Relaxed crystal structures

Rb2CrCl6 (Fm-3m), relaxed in r2SCAN+U+rVV10:
{"group": "Fm-3m", "cell": {"a": 9.757}, "sites": [["Rb", "8c", 0.25, 0.25, 0.25], ["Cr", "4a", 0, 0, 0], ["Cl", "24e", 0.2356, 0, 0]]}

RbCr2Cl5 (Cmmm), relaxed in r2SCAN+U+rVV10:
{"group": "Cmmm", "cell": {"a": 6.231, "b": 9.644, "c": 6.782}, "sites": [["Rb", "2d", 0, 0, 0.5], ["Cr", "4e", 0.25, 0.25, 0], ["Cl", "2a", 0, 0, 0], ["Cl", "8n", 0, 0.32, 0.247]]}

RbCrCl3 (Imma), relaxed in r2SCAN+U+rVV10:
{"group": "Imma", "cell": {"a": 6.777, "b": 6.092, "c": 14.72}, "sites": [["Rb", "4e", 0, 0.25, 0.3667], ["Cr", "4a", 0, 0, 0], ["Cl", "4e", 0, 0.25, 0.1509], ["Cl", "8i", 0.2443, 0.25, 0.9386]]}

CrCl2 (C2/m), relaxed in r2SCAN+U+rVV10:
{"group": "C2/m", "cell": {"a": 6.793, "b": 3.468, "c": 6.487, "beta": 116.76}, "sites": [["Cr", "2a", 0, 0, 0], ["Cl", "4i", 0.266, 0, 0.7592]]}

CrCl2 (P21/m), relaxed in r2SCAN+U+rVV10:
{"group": "P2_1/m", "cell": {"a": 3.724, "b": 6.24, "c": 6.054, "beta": 93.72}, "sites": [["Cr", "2a", 0, 0, 0], ["Cl", "2e", 0.602, 0.25, 0.8081], ["Cl", "2e", 0.0547, 0.25, 0.2911]]}

CrCl (Cmcm), relaxed in r2SCAN+U+rVV10:
{"group": "Cmcm", "cell": {"a": 4.433, "b": 5.831, "c": 6.407}, "sites": [["Cr", "4a", 0, 0, 0], ["Cl", "4c", 0, 0.3211, 0.25]]}

RbCrCl3 (Cmcm), relaxed in HSE06:
{"group": "Cmcm", "cell": {"a": 6.969, "b": 12.995, "c": 6.154}, "sites": [["Rb", "4c", 0, 0.6865, 0.25], ["Cr", "4a", 0, 0, 0], ["Cl", "4c", 0, 0.1769, 0.25], ["Cl", "8g", 0.2373, 0.9358, 0.25]]}

Rb2CrCl4 (I4/mmm), relaxed in r2SCAN+U+rVV10:
{"group": "I4/mmm", "cell": {"a": 4.998, "c": 15.802}, "sites": [["Rb", "4e", 0, 0, 0.3598], ["Cr", "2a", 0, 0, 0], ["Cl", "4c", 0, 0.5, 0], ["Cl", "4e", 0, 0, 0.1549]]}
